Relaxed surfaces of Co3Ga3O8 (R-3m)

Miller indices refer to the conventional cell with roughly a = 5.8 Å, c = 14.3 Å. A slab's termination, or an adsorbate's site, needn't be the most stable one. Unless it was free, the lattice is the bulk crystal's, which may come from another functional.

A (01-12) slab (18 Co, 18 Ga and 48 O atoms), relaxed in r2SCAN:
84
Lattice="5.8298 0 0 0 11.721 0 0 0 26.5908" pbc="T T F"
O 4.381 7.548 7.013
O 4.393 10.028 7.032
O 1.525 7.531 7.225
Ga 0.028 8.789 7.199
Co 2.964 8.793 7.222
O 1.524 10.046 7.218
Co 4.411 11.447 8.211
Co 4.419 6.197 8.265
O 0.216 2.929 8.982
O 2.778 2.927 9.082
Ga 1.498 7.298 9.131
O 2.847 8.792 9.146
Ga 1.491 10.28 9.123
O 2.796 0.073 9.204
O 2.808 5.779 9.223
O 0.179 8.785 9.177
O 0.169 0.057 9.265
Ga 1.48 1.557 9.271
Ga 1.485 4.296 9.285
O 0.171 5.794 9.296
Co 4.436 2.935 10.079
Co 4.427 8.787 10.265
O 1.501 7.141 11.133
O 1.494 10.436 11.124
Co 0.053 0.011 11.227
Ga 2.979 0.017 11.219
O 1.48 1.31 11.192
O 1.483 4.543 11.209
Co 0.061 5.845 11.249
O 4.461 1.332 11.301
O 4.462 4.53 11.32
Ga 2.972 5.836 11.253
O 4.456 7.141 11.314
O 4.453 10.433 11.307
Co 1.532 8.791 12.208
Co 1.538 2.917 12.306
O 3.129 0.007 13.189
O 5.776 -0.001 13.152
O 3.13 5.855 13.231
O 5.788 5.862 13.188
Ga 4.449 1.465 13.296
Ga 4.458 4.387 13.294
Ga 4.449 7.325 13.295
Ga 4.44 10.264 13.297
O 3.123 2.931 13.439
O 5.769 2.923 13.403
O 3.111 8.789 13.403
O 5.768 8.795 13.359
Co 1.531 0.013 14.285
Co 1.537 5.86 14.382
O 4.437 1.598 15.29
O 4.446 4.218 15.285
O 4.442 7.51 15.276
Ga 0.096 8.814 15.337
Co 3.007 8.806 15.342
O 4.436 10.12 15.271
O 1.589 1.62 15.4
Ga 0.089 2.913 15.372
Co 3.016 2.918 15.365
O 1.586 10.108 15.381
O 1.574 4.215 15.467
O 1.568 7.51 15.457
Co 4.472 5.864 16.325
Co 4.462 11.716 16.513
Ga 1.589 1.373 17.321
O 2.9 2.873 17.327
O 2.897 8.857 17.294
Ga 1.583 10.355 17.306
O 0.273 2.857 17.388
O 0.221 5.859 17.445
O 2.89 5.866 17.414
O 0.26 8.871 17.368
O 0.291 0.003 17.51
Ga 1.577 4.371 17.468
Ga 1.57 7.353 17.46
O 2.853 0 17.609
Co 4.478 8.458 18.326
Co 4.488 3.204 18.381
O 1.545 4.606 19.373
Co 0.105 5.859 19.369
Ga 3.04 5.863 19.391
O 1.543 7.121 19.366
O 4.505 4.624 19.56
O 4.517 7.105 19.576

A (02-21) slab (30 Co, 30 Ga and 80 O atoms), relaxed in r2SCAN:
140
Lattice="10.0797 0 0 3.4074 11.2148 0 0 0 26.5116" pbc="T T F"
Co 6.866 3.922 7.331
O 8.482 4.801 7.462
O 10.081 7.277 7.526
O 7.707 2.266 7.611
O 3.317 5.192 7.643
O 5.28 10.664 7.589
O 10.405 10.499 7.659
O 2.59 2.242 7.839
O 4.3 7.974 7.898
Co 11.54 5.883 7.974
Co 3.559 11.124 8.164
Ga 3.29 0.492 8.343
Ga 9.223 3.296 8.306
Ga 3.853 3.52 8.292
Ga 4.776 6.22 8.324
Ga 10.84 8.811 8.294
Co 6.763 0.855 8.388
Co 8.542 6.536 8.423
Ga 5.867 8.993 8.353
O 5.572 4.409 8.603
O 7.444 9.981 8.721
O 4.939 1.531 8.814
O 6.618 7.133 8.767
O 10.147 1.686 8.925
O 10.864 4.186 8.919
O 12.625 9.756 9.005
O 11.971 7.346 9.136
Co 1.68 2.549 9.523
Co 3.446 8.203 9.629
O 2.568 0.943 10.106
O 3.309 3.425 10.116
O 8.532 3.521 10.111
O 10.247 9.094 10.128
O 7.591 0.746 10.24
O 4.313 6.536 10.16
O 5.107 9.035 10.151
O 9.334 6.343 10.292
Co 6.673 4.097 10.378
Co 8.399 9.694 10.376
Ga 4.255 1.779 10.712
Ga 10.095 4.595 10.748
Ga 5.994 7.371 10.736
Ga 11.781 10.192 10.746
Ga 9.218 1.79 10.753
Ga 10.97 7.39 10.811
Co 3.391 5.107 11.139
Co 5.099 10.722 11.117
O 10.845 2.827 11.204
O 12.581 8.469 11.307
O 5.075 0.146 11.443
O 9.914 0.07 11.382
O 5.839 2.676 11.43
O 11.634 5.635 11.437
O 6.796 5.728 11.448
O 7.578 8.25 11.46
Co 6.722 1.02 11.964
Co 8.453 6.603 11.996
O 8.37 1.894 12.524
O 11.012 10.611 12.519
O 3.553 1.995 12.599
O 9.334 4.964 12.554
O 10.089 7.468 12.564
O 5.273 7.579 12.621
O 4.298 4.816 12.838
O 5.992 10.44 12.82
Co 1.712 2.552 12.926
Co 3.442 8.145 12.984
Ga 4.214 0.252 13.241
Ga 9.26 0.266 13.233
Ga 5.075 3.052 13.256
Ga 10.97 5.837 13.279
Ga 5.936 5.852 13.271
Ga 6.779 8.659 13.256
Co 10.116 9.174 13.527
Co 8.439 3.551 13.586
O 5.853 1.287 13.673
O 7.566 6.879 13.692
O 6.597 4.109 13.913
O 8.285 9.739 13.891
O 3.469 9.851 13.947
O 0.816 1.14 13.957
O 1.781 4.21 13.988
O 2.546 6.707 13.992
Co 3.428 5.084 14.548
Co 5.105 10.716 14.516
O 3.355 0.376 15.064
O 8.597 0.469 15.074
O 4.312 3.428 15.082
O 5.075 5.958 15.069
O 10.316 6.033 15.13
O 5.98 9.068 15.051
O 11.056 8.849 15.205
O 9.385 3.277 15.308
Co 6.76 0.997 15.373
Co 8.459 6.596 15.394
Ga 12.667 9.928 15.7
Ga 10.135 1.508 15.763
Ga 5.896 4.325 15.799
Ga 11.013 4.314 15.758
Ga 11.857 7.127 15.765
Ga 7.564 9.947 15.775
Co 3.478 2.006 16.133
Co 5.159 7.624 16.136
O 4.223 10.976 16.219
O 2.559 5.358 16.272
O 1.619 2.582 16.4
O 6.843 2.678 16.396
O 7.583 5.161 16.406
O 3.311 8.224 16.384
O 8.452 8.283 16.361
O 9.245 10.782 16.352
Co 10.112 9.115 16.883
Co 8.471 3.555 16.989
O 11.666 9.972 17.376
O 11.013 7.562 17.507
O 9.366 1.918 17.593
O 10.084 4.418 17.587
O 5.211 4.573 17.698
O 6.94 10.186 17.745
O 6.114 7.338 17.79
O 4.579 1.694 17.908
Co 3.388 5.249 18.123
Co 5.016 10.782 18.088
Ga 6.298 2.584 18.22
Ga 0.928 2.808 18.205
Ga 6.861 5.612 18.169
Ga 7.69 8.326 18.159
Ga 2.718 8.507 18.218
Ga 8.783 11.099 18.188
Co 9.997 6.195 18.346
Co 8.691 0.221 18.538
O 9.258 9.344 18.614
O 7.561 3.862 18.673
O 6.834 0.912 18.87
O 2.445 3.837 18.9
O 8.278 6.654 18.922
O 3.153 6.819 18.852
O 1.669 1.301 19.049
O 3.478 10.041 18.985
Co 3.285 2.181 19.179

A (11-23) slab (18 Co, 18 Ga and 48 O atoms, net moment 0.7 μB), relaxed in r2SCAN with the first 37 atoms held:
84
Lattice="5.8298 0 0 -2.8841 9.7139 0 0 0 28.9526" pbc="T T F"
Ga -1.381 5.722 11.461
O -0.045 4.342 11.968
O 3.128 4.355 11.997
O -1.396 9.079 12.072
O 1.58 9.152 12.227
Co 1.53 1.304 12.394
Ga 4.449 3.07 12.708
Ga 0.092 7.927 12.708
Co 3.007 7.927 12.708
Co 1.538 4.837 13.022
O -1.396 6.702 13.189
O 1.58 6.775 13.345
O -0.059 1.786 13.419
O 3.114 1.799 13.448
Ga 4.449 0.419 13.955
O 0.244 8.765 14.491
O 2.901 8.752 14.462
O 4.434 3.776 14.565
O 1.58 3.849 14.721
Co -1.354 5.714 14.888
Ga 0.092 2.624 15.202
Co 3.007 2.624 15.202
Ga 1.565 7.481 15.202
Co -1.346 9.247 15.516
O 4.434 1.399 15.683
O 1.58 1.472 15.838
O 0.23 6.209 15.941
O 2.887 6.196 15.913
Ga 1.565 4.829 16.448
O 2.901 3.448 16.956
O 0.244 3.462 16.984
O 1.55 8.186 17.059
O -1.304 8.259 17.214
Co 4.476 0.411 17.381
Ga 1.565 2.177 17.695
Co 0.123 7.034 17.695
Ga 3.038 7.034 17.695
O 0.176 4.954 6.866
O 4.356 0.202 7.094
O 1.486 0.227 7.294
Co 4.33 1.981 7.556
Ga 1.261 3.949 7.826
Co 0.096 8.829 7.787
Ga 2.922 8.869 7.795
Co -0.901 5.806 8.071
O 2.72 2.8 8.234
O 1.532 7.644 8.153
O -1.356 7.623 8.36
O 0.081 2.598 8.497
Ga 1.475 1.259 8.935
O 1.477 4.691 9.585
O -2.715 9.643 9.583
O -0.06 9.699 9.567
O -1.364 4.747 9.697
Co 1.552 6.679 9.813
Co 0.04 3.506 10.233
Ga 2.956 3.554 10.206
Ga -1.382 8.365 10.236
Co 4.415 0.439 10.578
O 1.501 2.303 10.656
O 4.433 2.385 10.826
O -0.046 7.082 10.909
O 3.113 7.088 10.952
Co 4.475 3.921 18.001
O 1.572 5.808 18.188
O 2.868 0.874 18.319
O -1.297 5.868 18.275
O 0.231 0.896 18.397
Ga -1.353 9.258 18.997
O 0.002 7.87 19.46
O 1.583 2.909 19.561
O 3.222 7.804 19.565
O 4.465 2.92 19.685
Co 1.756 4.848 19.985
Ga 3.038 1.625 20.105
Ga -1.24 6.472 20.112
Co 0.105 1.752 20.216
Co 1.602 8.52 20.321
O 1.552 0.566 20.638
O 4.513 0.603 20.688
O 0.161 5.472 20.869
O 3.421 5.213 20.953
Ga -0.96 4.027 21.253
O 0.009 2.632 21.83

A (01-15) slab (18 Co, 18 Ga and 48 O atoms, net moment 1.4 μB), relaxed in r2SCAN with the first 32 atoms held:
84
Lattice="5.8605 0 0 -2.9302 9.7001 0 0 0 28.3675" pbc="T T F"
Ga 2.93 3.485 11.422
O 2.93 0.119 11.978
O 1.617 4.868 11.978
O 4.243 4.868 11.978
O 0 0.035 12.188
Co 0 7.89 12.357
Ga 1.465 1.272 12.664
Ga 4.395 1.272 12.664
Co 2.93 6.122 12.664
Co 0 4.354 12.97
O 2.93 2.509 13.139
O 0 2.426 13.349
O -1.617 7.377 13.349
O 1.617 7.377 13.349
Ga 2.93 8.759 13.906
O 1.313 0.442 14.462
O 4.547 0.442 14.462
O 2.93 5.393 14.462
O 0 5.31 14.672
Co 2.93 3.464 14.841
Co 0 1.696 15.148
Ga -1.465 6.546 15.148
Ga 1.465 6.546 15.148
Co 0 9.629 15.454
O 2.93 7.783 15.623
O 1.313 2.951 15.833
O 4.547 2.951 15.833
O 0 7.7 15.833
Ga 0 4.333 16.39
O 0 0.967 16.946
O -1.313 5.716 16.946
O 1.313 5.716 16.946
O 1.458 4.117 7.115
O 4.403 4.117 7.115
O 2.93 8.955 7.138
O 0 9.055 7.243
Co 2.93 7.184 7.615
Co 0 4.912 7.665
Ga 1.431 0.393 7.816
Ga 4.43 0.393 7.816
Co 2.93 3.583 7.869
O 0 1.586 8.124
O 2.93 1.668 8.398
O -1.327 6.563 8.37
O 1.327 6.563 8.37
Ga 0 7.914 8.873
O 0 4.5 9.613
O -1.299 9.288 9.574
O 1.299 9.288 9.574
O 2.93 4.445 9.681
Co 0 2.553 9.796
Co 2.93 0.867 10.203
Ga -1.457 5.698 10.172
Ga 1.457 5.698 10.172
Co 2.93 8.757 10.504
O 0 6.934 10.648
O 1.605 2.107 10.875
O 4.255 2.107 10.875
O 2.93 6.837 10.873
O 2.93 0.876 17.172
Co 2.93 8.765 17.282
Ga 1.471 2.135 17.623
Ga 4.389 2.135 17.623
Co 0 6.957 17.618
Co 2.93 5.214 17.95
O 0 3.357 18.13
O 2.93 3.303 18.209
O -1.315 8.22 18.257
O 1.315 8.22 18.257
Ga 0 9.609 18.888
O 1.613 1.262 19.448
O 4.247 1.262 19.448
O 0 6.204 19.498
O 2.93 6.173 19.764
Co 0 4.254 19.9
Ga -1.474 7.496 20.025
Ga 1.474 7.496 20.025
Co 2.93 2.552 20.12
Co 0 0.656 20.257
O 0 8.558 20.587
O 2.93 8.524 20.713
O 1.593 3.712 20.783
O 4.267 3.712 20.783
Ga 2.93 4.92 21.27

A (01-15) slab (18 Co, 18 Ga and 48 O atoms, net moment 0.3 μB), relaxed in r2SCAN with the first 32 atoms held:
84
Lattice="5.8605 0 0 -2.9302 9.7001 0 0 0 28.3675" pbc="T T F"
Ga 2.93 3.485 11.422
O 2.93 0.119 11.978
O 1.617 4.868 11.978
O 4.243 4.868 11.978
O 0 0.035 12.188
Co 0 7.89 12.357
Ga 1.465 1.272 12.664
Ga 4.395 1.272 12.664
Co 2.93 6.122 12.664
Co 0 4.354 12.97
O 2.93 2.509 13.139
O 0 2.426 13.349
O -1.617 7.377 13.349
O 1.617 7.377 13.349
Ga 2.93 8.759 13.906
O 1.313 0.442 14.462
O 4.547 0.442 14.462
O 2.93 5.393 14.462
O 0 5.31 14.672
Co 2.93 3.464 14.841
Co 0 1.696 15.148
Ga -1.465 6.546 15.148
Ga 1.465 6.546 15.148
Co 0 9.629 15.454
O 2.93 7.783 15.623
O 1.313 2.951 15.833
O 4.547 2.951 15.833
O 0 7.7 15.833
Ga 0 4.333 16.39
O 0 0.967 16.946
O -1.313 5.716 16.946
O 1.313 5.716 16.946
O 1.457 4.115 7.119
O 4.404 4.115 7.119
O 2.93 8.964 7.132
O 0 9.052 7.245
Co 2.93 7.184 7.604
Co 0 4.914 7.668
Ga 1.429 0.39 7.815
Ga 4.431 0.39 7.815
Co 2.93 3.581 7.869
O 0 1.586 8.133
O 2.93 1.664 8.397
O -1.326 6.561 8.374
O 1.326 6.561 8.374
Ga 0 7.909 8.871
O 0 4.497 9.617
O -1.3 9.287 9.576
O 1.3 9.287 9.576
O 2.93 4.444 9.683
Co 0 2.554 9.797
Co 2.93 0.865 10.202
Ga -1.458 5.699 10.169
Ga 1.458 5.699 10.169
Co 2.93 8.757 10.503
O 0 6.933 10.652
O 1.605 2.106 10.875
O 4.256 2.106 10.875
O 2.93 6.838 10.875
O 2.93 0.871 17.18
Co 2.93 8.762 17.284
Ga 1.472 2.135 17.615
Ga 4.389 2.135 17.615
Co 0 6.958 17.619
Co 2.93 5.225 17.964
O 0 3.351 18.127
O 2.93 3.303 18.192
O -1.315 8.223 18.261
O 1.315 8.223 18.261
Ga 0 9.61 18.9
O 1.619 1.284 19.46
O 4.241 1.284 19.46
O 0 6.201 19.503
O 2.93 6.168 19.786
Co 0 4.239 19.898
Ga -1.476 7.489 20.029
Ga 1.476 7.489 20.029
Co 2.93 2.59 20.124
Co 0 0.673 20.26
O 0 8.558 20.588
O 2.93 8.542 20.697
O 1.612 3.709 20.825
O 4.248 3.709 20.825
Ga 2.93 4.948 21.361

A (0001) slab (18 Co, 18 Ga and 48 O atoms), relaxed in r2SCAN:
84
Lattice="5.8605 0 0 0 10.1507 0 0 0 28.2623" pbc="T T F"
Co 0 3.403 7.104
Co 2.93 5.136 7.941
Co 0 10.132 7.941
O 0 1.797 8.155
O 1.376 4.121 8.193
O 4.485 4.121 8.193
O 2.93 6.885 8.28
O 1.503 9.299 8.301
O 4.358 9.299 8.301
O 2.93 1.699 8.404
O 0 6.722 8.383
Ga 2.93 0.004 9.324
Ga 1.457 7.602 9.294
Ga 4.404 7.602 9.294
Ga 1.513 2.507 9.409
Ga 4.347 2.507 9.409
Ga 0 5.122 9.414
O 0 3.37 10.328
O 2.93 8.47 10.352
O 1.604 0.932 10.585
O 4.257 0.932 10.585
O 2.93 3.234 10.588
O 1.318 5.997 10.582
O 4.542 5.997 10.582
O 0 8.263 10.561
Co 2.93 5.101 11.176
Co 0 10.106 11.16
Co 2.93 1.687 11.776
Co 0 6.77 11.76
Co 0 3.383 12.329
Co 2.93 8.465 12.298
O 2.93 0.165 12.97
O 1.609 2.452 12.97
O 4.251 2.452 12.97
O 0 5.24 12.972
O 1.323 7.533 12.966
O 4.537 7.533 12.966
O 2.93 5.076 13.121
O 0 10.149 13.115
Ga 1.464 0.84 14.133
Ga 4.397 0.84 14.133
Ga 2.93 3.384 14.131
Ga 1.464 5.927 14.129
Ga 4.397 5.927 14.129
Ga 0 8.459 14.131
O 2.93 1.691 15.141
O 0 6.769 15.147
O 0 1.527 15.29
O 1.609 4.315 15.292
O 4.251 4.315 15.292
O 2.93 6.602 15.292
O 1.323 9.385 15.296
O 4.537 9.385 15.296
Co 0 3.384 15.933
Co 2.93 8.453 15.964
Co 2.93 5.08 16.486
Co 0 10.148 16.502
Co 2.93 1.666 17.086
Co 0 6.812 17.102
O 1.318 0.77 17.68
O 4.542 0.77 17.68
O 2.93 3.533 17.674
O 1.604 5.835 17.677
O 4.257 5.835 17.677
O 0 8.655 17.701
O 0 3.397 17.934
O 2.93 8.448 17.91
Ga 0 1.645 18.848
Ga 1.513 4.26 18.853
Ga 4.347 4.26 18.853
Ga 2.93 6.763 18.938
Ga 1.457 9.316 18.968
Ga 4.404 9.316 18.968
O 0 0.045 19.879
O 2.93 5.067 19.858
O 1.503 7.619 19.961
O 4.358 7.619 19.961
O 2.93 10.033 19.982
O 1.376 2.647 20.069
O 4.485 2.647 20.069
O 0 4.97 20.106
Co 2.93 1.631 20.322
Co 0 6.786 20.322
Co 0 3.364 21.158
